Relaxed point defects in Sr2Al2O5 (Ima2)

Each is one defect in a periodic cell, named by the atoms that it adds and removes. Nearby atoms may have rearranged, and its site needn't be the most stable one. Unless it was free, the lattice is the bulk crystal's, which may come from another functional.

Sb in place of one Al atom (Al19O50SbSr20, charge +2), loosely relaxed in r2SCAN:
90
Lattice="-7.4335 2.7735 8.1345 7.4335 2.7735 8.1345 -7.4335 8.3206 -2.7115" pbc="T T T"
O -2.075 3.051 -0.075
O -5.385 8.647 -0.081
Sr -5.737 5.384 0.019
Sb -7.433 8.319 -0.012
O -0.154 1.408 1.339
O -7.284 6.938 1.371
O -7.584 9.703 1.37
O -3.79 7.355 1.766
O -2.121 5.323 2.618
Sr -1.701 2.946 2.723
O -5.359 5.255 2.653
Sr -1.677 8.356 2.697
Al -3.75 5.955 2.826
Sr -9.134 8.249 2.861
Sr -5.736 8.406 2.853
O -0.103 6.908 4.045
O 0.093 4.179 4.065
O -7.322 6.914 4.07
O -7.546 9.731 4.071
O -3.739 6.565 4.461
O -11.125 10.071 4.456
O 2.064 2.519 5.345
Sr -1.69 10.998 5.314
O -5.309 3.03 5.358
O -2.072 3.06 5.358
Sr -5.756 5.477 5.434
Sr -1.681 5.509 5.434
Sr 1.676 5.595 5.431
O -9.552 8.033 5.395
Al -7.423 8.331 5.446
Al 0.013 8.257 5.358
O -5.318 8.628 5.368
O -2.067 8.564 5.382
Al -3.683 2.374 5.533
Al -0.016 2.839 5.468
Al 3.7 3.16 5.533
Sr -5.763 11.057 5.456
Al -3.709 7.933 5.552
Al -11.174 8.706 5.556
O -7.533 4.144 6.778
O 0.102 4.165 6.791
O -0.091 6.947 6.776
O -7.314 6.959 6.767
O -7.539 9.703 6.781
O 0.149 9.687 6.758
O 3.72 3.762 7.174
O -3.735 7.302 7.177
O -11.209 9.329 7.19
Sr -5.736 2.839 8.025
O -5.363 5.27 8.099
O -2.102 5.281 8.067
Al -0.008 5.522 8.134
Al -7.44 5.602 8.078
O 2.112 5.78 8.091
Sr -9.111 8.283 8.13
Sr -5.758 8.394 8.146
O -5.294 10.817 8.067
O -2.05 10.768 8.059
Al -7.433 11.091 8.126
O -9.574 11.37 8.069
Sr -1.677 2.838 8.167
Sr -1.693 8.257 8.159
Al 3.746 5.139 8.256
Al -3.734 5.923 8.257
Al -11.18 10.702 8.262
Al -3.688 11.486 8.26
O 0.096 4.164 9.498
O -7.338 6.923 9.483
O -0.101 6.914 9.497
O -7.532 9.724 9.476
O -7.328 12.458 9.483
O 3.779 4.536 9.899
O -3.694 6.564 9.882
O -3.656 12.069 9.896
Al -7.428 8.347 10.824
O -5.325 8.585 10.775
O -2.063 8.596 10.78
Sr -5.751 11.033 10.832
Sr -1.676 5.47 10.862
Sr -5.739 5.612 10.869
Sr 1.681 5.573 10.853
Al 0.011 8.257 10.892
Al -3.692 7.944 10.964
O -0.105 6.918 12.214
O -7.328 12.477 12.194
O -3.711 7.315 12.593
O -2.117 5.247 13.501
Al -0.004 5.526 13.525
O -5.359 10.817 13.486
Sr -1.671 8.369 13.576

Sb in place of one Al atom (Al19O50SbSr20), loosely relaxed in r2SCAN:
90
Lattice="-7.4335 2.7735 8.1345 7.4335 2.7735 8.1345 -7.4335 8.3206 -2.7115" pbc="T T T"
O -2.182 3.143 -0.107
Sr -5.799 5.407 0.039
Sb -7.412 8.312 0.04
O -0.257 1.506 1.273
O -7.472 6.817 1.478
O -3.926 7.525 1.615
O -2.188 5.416 2.516
O -5.34 5.261 2.575
Sr -1.723 3.016 2.684
Al -3.8 6.069 2.675
Sr -1.651 8.311 2.698
Sr -9.182 8.263 2.878
Sr -5.832 8.377 2.906
O 0.056 4.217 4.077
O -7.377 6.911 4.138
O -0.109 6.924 4.086
O -7.619 9.716 4.127
O -0.339 1.497 4.183
O -3.787 6.7 4.287
O -11.17 10.014 4.427
Sr -1.678 10.992 5.321
O 2.02 2.463 5.366
O -5.338 3.077 5.378
O -2.172 3.164 5.403
Sr -5.749 5.53 5.422
Sr -1.755 5.567 5.431
Al -0.028 8.263 5.398
O -5.313 8.629 5.415
O -2.099 8.556 5.392
Sr -5.798 11.031 5.443
Al -3.73 2.4 5.542
Al -0.131 2.84 5.468
Al 3.653 3.091 5.55
Sr 1.643 5.562 5.488
Al -3.724 7.91 5.525
O -9.562 8.053 5.458
Al -7.495 8.314 5.489
Al -11.189 8.707 5.593
O -7.553 4.13 6.746
O 0.059 9.578 6.709
O 0.045 4.134 6.799
O -7.348 6.949 6.792
O -0.145 6.899 6.798
O -7.478 9.654 6.796
O -3.718 7.018 7.02
O 3.698 3.764 7.171
O -11.257 9.439 7.176
Sr -5.717 2.876 8.144
O -5.478 5.333 8.052
O -2.07 5.251 8.126
Al -7.397 5.594 8.092
O 2.066 5.786 8.096
Sr -5.688 8.302 8.141
O -5.255 10.767 8.061
O -2.06 10.761 8.07
Al -10.939 10.884 8.129
Sr -1.719 2.818 8.235
Al -0.103 5.496 8.151
Sr -1.78 8.207 8.164
Sr -9.081 8.322 8.167
Al -7.356 11.036 8.167
O -9.215 11.107 8.221
Al 3.697 5.155 8.25
Al -3.769 5.751 8.336
Al -3.68 11.502 8.253
O 0.115 4.135 9.505
O -0.201 6.871 9.524
O -7.308 6.958 9.513
O -7.377 9.696 9.534
O -7.245 12.477 9.508
O -3.74 6.779 9.738
O 3.757 4.549 9.892
O -3.683 12.12 9.879
O -4.017 3.979 9.961
Sr 1.645 5.619 10.812
Sr -1.77 5.343 10.872
Sr -5.741 5.538 10.871
Al -0.165 8.251 10.902
Al -7.298 8.366 10.852
O -5.346 8.606 10.901
O -2.124 8.611 10.914
Sr -5.725 11.053 10.902
Al -3.732 7.941 11.009
O -0.147 6.911 12.208
O -7.306 12.486 12.195
O -3.754 7.222 12.588
O -2.208 5.135 13.491
Al 0.099 5.536 13.535
O -5.336 10.754 13.537
Sr -1.718 8.347 13.624

Sb in place of one Al atom (Al19O50SbSr20, charge -2), loosely relaxed in r2SCAN:
90
Lattice="-7.4335 2.7735 8.1345 7.4335 2.7735 8.1345 -7.4335 8.3206 -2.7115" pbc="T T T"
O -2.538 3.502 -0.085
O -5.686 8.481 0.042
Sr -5.649 5.49 0.129
Sb -7.638 8.304 0.077
O -0.148 1.558 1.255
O -7.272 6.794 1.545
O -3.74 7.214 1.522
Sr -1.666 2.994 2.643
O -4.903 4.923 2.601
O -1.885 5.424 2.684
Al -3.555 5.957 2.719
Sr -1.666 8.322 2.712
Sr -5.674 8.35 2.775
Sr -9.094 8.34 2.981
O 0.197 4.217 4.075
O -7.3 6.91 4.141
O -0.026 6.947 4.103
O -7.508 9.727 4.139
O -0.106 1.524 4.202
O -3.731 6.811 4.224
O -11.093 9.857 4.239
O -5.217 3.017 5.276
O -2.089 3.117 5.315
Sr -5.653 5.444 5.318
O -1.993 8.502 5.325
Al -3.633 2.316 5.392
Sr -1.691 5.551 5.421
Al -0.025 8.261 5.421
O -5.323 8.615 5.376
Sr -1.749 10.985 5.443
Sr -13.127 11.056 5.445
O 2.077 2.517 5.479
Al 0.039 2.846 5.472
Al 3.719 3.135 5.533
Sr 1.699 5.593 5.484
O -9.523 8.045 5.476
Al -3.675 8.001 5.539
Al -7.251 8.317 5.487
Sr -9.123 11.104 5.511
Sr -5.752 11.068 5.476
Sr -9.146 5.648 5.648
Al -11.138 8.711 5.564
O 0.128 9.553 6.744
O 0.085 4.14 6.787
O -7.504 4.166 6.787
O -7.188 6.922 6.813
O -0.124 6.898 6.806
O -7.421 9.656 6.792
O -3.699 6.947 6.915
O -11.205 9.705 6.982
O 3.731 3.933 7.102
O -3.39 9.882 7.352
O -5.3 5.17 8.096
O -2.03 5.253 8.118
Al -7.088 5.604 8.118
Sr -1.753 8.234 8.114
Al -3.898 11.344 8.122
Al -0.041 5.523 8.166
O 1.91 5.727 8.174
Sr -9.089 8.473 8.153
Sr -5.579 8.516 8.164
Al -11.117 11.057 8.187
O -9.27 11.146 8.165
Al -7.436 11.116 8.191
O -5.609 11.118 8.219
Al 3.576 5.226 8.28
Al -3.683 5.819 8.252
O 0.036 4.163 9.49
O -7.171 6.965 9.478
O -0.2 6.926 9.578
O -7.418 9.73 9.555
O -3.694 6.852 9.658
O -3.51 11.996 9.717
O 3.824 4.417 9.814
Sr -1.769 5.36 10.869
Sr -5.653 5.464 10.918
Sr 1.602 5.537 10.881
Al -0.303 8.278 10.927
Al -7.313 8.375 10.852
O -5.28 8.718 10.86
O -2.118 8.715 10.876
Sr -5.735 11.148 10.89
Al -3.706 7.997 10.959
O -0.198 6.97 12.248
O -7.304 12.512 12.239
O 0.012 4.231 12.292
O -3.686 7.2 12.5
Al -0.143 5.553 13.598
O -5.286 10.763 13.583
O -2.078 5.265 13.671

Sb in place of one Al atom (Al19O50SbSr20, charge -1, atomic moments summing to 0.3 μB), loosely relaxed in r2SCAN:
90
Lattice="-7.4335 2.7735 8.1345 7.4335 2.7735 8.1345 -7.4335 8.3206 -2.7115" pbc="T T T"
O -2.567 3.514 -0.11
O -5.563 8.549 0.027
Sr -5.657 5.427 0.124
Sb -7.579 8.316 0.061
O -0.114 1.559 1.262
O -7.219 6.803 1.534
O -3.743 7.238 1.59
Sr -1.675 2.99 2.64
O -4.919 4.924 2.616
O -1.892 5.416 2.691
Sr -1.668 8.325 2.737
Al -3.561 5.944 2.756
Sr -5.677 8.361 2.817
Sr -9.089 8.34 2.947
O 0.187 4.215 4.073
O -7.311 6.906 4.134
O -0.025 6.941 4.1
O -7.503 9.73 4.127
O -0.078 1.521 4.191
O -11.082 9.874 4.247
O -3.721 6.789 4.275
O -5.235 2.995 5.286
O -2.084 3.095 5.295
Sr -5.662 5.431 5.307
O -1.983 8.512 5.334
Al -3.638 2.307 5.382
O 2.111 2.508 5.448
Sr -1.693 5.54 5.428
Al -0.021 8.257 5.418
O -5.334 8.622 5.375
Sr -13.121 11.044 5.381
Al 0.024 2.845 5.467
Sr 1.692 5.596 5.485
O -9.477 8.062 5.461
Al -7.283 8.317 5.489
Al -11.116 8.686 5.54
Sr -1.744 10.987 5.451
Sr -9.121 11.095 5.486
Sr -5.763 11.076 5.483
Al 3.724 3.167 5.556
Al -3.674 8.029 5.556
Sr -9.134 5.657 5.656
O 0.191 9.554 6.735
O 0.073 4.136 6.785
O -7.496 4.161 6.788
O -7.178 6.917 6.815
O -0.128 6.896 6.813
O -7.451 9.671 6.793
O -3.703 7.033 6.973
O -11.206 9.645 6.987
O 3.733 3.907 7.138
O -3.379 9.914 7.327
O -5.265 5.145 8.107
O -2.069 5.217 8.116
Al -7.063 5.595 8.116
Sr -1.736 8.286 8.105
Sr -5.593 8.546 8.149
Al -3.906 11.351 8.12
Al -0.049 5.513 8.17
O 1.897 5.701 8.181
Al -3.682 5.861 8.241
Sr -9.071 8.437 8.158
Al -11.148 10.917 8.209
Al -7.465 11.135 8.186
O -5.621 11.125 8.207
O -9.362 11.207 8.156
Al 3.57 5.22 8.29
O 0.002 4.165 9.497
O -7.177 6.963 9.474
O -7.452 9.749 9.545
O -0.205 6.926 9.57
O -3.694 6.766 9.734
O -3.528 11.971 9.727
O 3.82 4.443 9.84
Al -7.334 8.382 10.846
O -5.287 8.7 10.828
O -2.112 8.715 10.831
Sr -1.768 5.396 10.871
Sr -5.666 5.524 10.934
Sr 1.601 5.532 10.884
Al -0.288 8.287 10.918
Sr -5.74 11.135 10.872
Al -3.702 8.003 10.964
O -0.2 6.968 12.238
O -7.317 12.507 12.226
O -0.013 4.225 12.28
O -3.678 7.247 12.532
O -5.264 10.741 13.548
O -2.095 5.262 13.644
Al -0.146 5.551 13.585

Sb in place of one Al atom (Al19O50SbSr20, charge +1, atomic moments summing to 0.9 μB), loosely relaxed in r2SCAN:
90
Lattice="-7.4335 2.7735 8.1345 7.4335 2.7735 8.1345 -7.4335 8.3206 -2.7115" pbc="T T T"
O -2.11 3.093 -0.095
O -5.231 8.76 -0.146
Sr -5.724 5.372 0.022
Sb -7.432 8.322 -0.01
O -0.17 1.498 1.276
O -7.27 6.846 1.44
O -3.787 7.349 1.761
O -2.109 5.337 2.629
Sr -1.707 2.951 2.72
O -5.329 5.219 2.66
Sr -1.675 8.357 2.707
Al -3.743 5.955 2.829
Sr -9.126 8.242 2.834
Sr -5.739 8.416 2.833
O -0.091 6.918 4.048
O 0.089 4.209 4.071
O -7.315 6.918 4.096
O -7.551 9.722 4.091
O -0.163 1.475 4.15
O -3.75 6.563 4.465
O -11.138 10.073 4.464
O -2.07 8.552 5.35
Sr -1.689 10.983 5.334
O 2.073 2.527 5.368
O -5.321 3.028 5.357
O -2.105 3.09 5.372
Sr -5.755 5.472 5.433
Sr -1.688 5.52 5.431
Sr 1.678 5.585 5.438
O -9.541 8.042 5.38
Al -7.426 8.332 5.449
Al 0.027 8.254 5.362
O -5.312 8.633 5.369
Sr -5.766 11.055 5.442
Al -3.698 2.375 5.538
Al -0.032 2.839 5.47
Al 3.708 3.159 5.546
Al -3.707 7.935 5.551
Al -11.164 8.701 5.558
O 0.169 9.594 6.701
O -7.545 4.146 6.755
O 0.089 4.154 6.792
O -0.092 6.91 6.778
O -7.315 6.962 6.773
O -7.527 9.691 6.786
O 3.735 3.757 7.19
O -3.724 7.306 7.178
O -11.19 9.318 7.196
Sr -5.737 2.856 8.044
O -2.199 10.656 7.998
O -5.358 5.284 8.064
O -2.112 5.267 8.072
Al -0.013 5.512 8.137
Al -7.444 5.612 8.078
O 2.1 5.761 8.082
Sr -9.103 8.29 8.142
Sr -5.746 8.403 8.148
O -5.372 10.867 8.081
Al -7.432 11.092 8.131
O -9.495 11.319 8.087
Sr -1.677 2.822 8.163
Sr -1.685 8.252 8.16
Al 3.739 5.143 8.262
Al -3.735 5.926 8.256
Al -11.129 10.709 8.255
Al -3.738 11.478 8.252
O 0.085 4.156 9.487
O -0.104 6.886 9.499
O -7.332 6.958 9.483
O -7.519 9.729 9.492
O -7.336 12.47 9.485
O 3.763 4.55 9.91
O -3.699 6.567 9.882
O -3.661 12.075 9.891
Sr 1.668 5.569 10.849
Al -7.423 8.355 10.827
O -5.319 8.595 10.778
O -2.071 8.593 10.8
Sr -5.748 11.043 10.842
Sr -1.683 5.461 10.859
Sr -5.749 5.616 10.868
Al 0.014 8.252 10.894
Al -3.694 7.942 10.97
O -0.111 6.918 12.208
O -7.321 12.482 12.179
O -3.715 7.31 12.6
O -2.119 5.24 13.493
Al -0.003 5.528 13.527
O -5.326 10.778 13.471
Sr -1.679 8.375 13.572
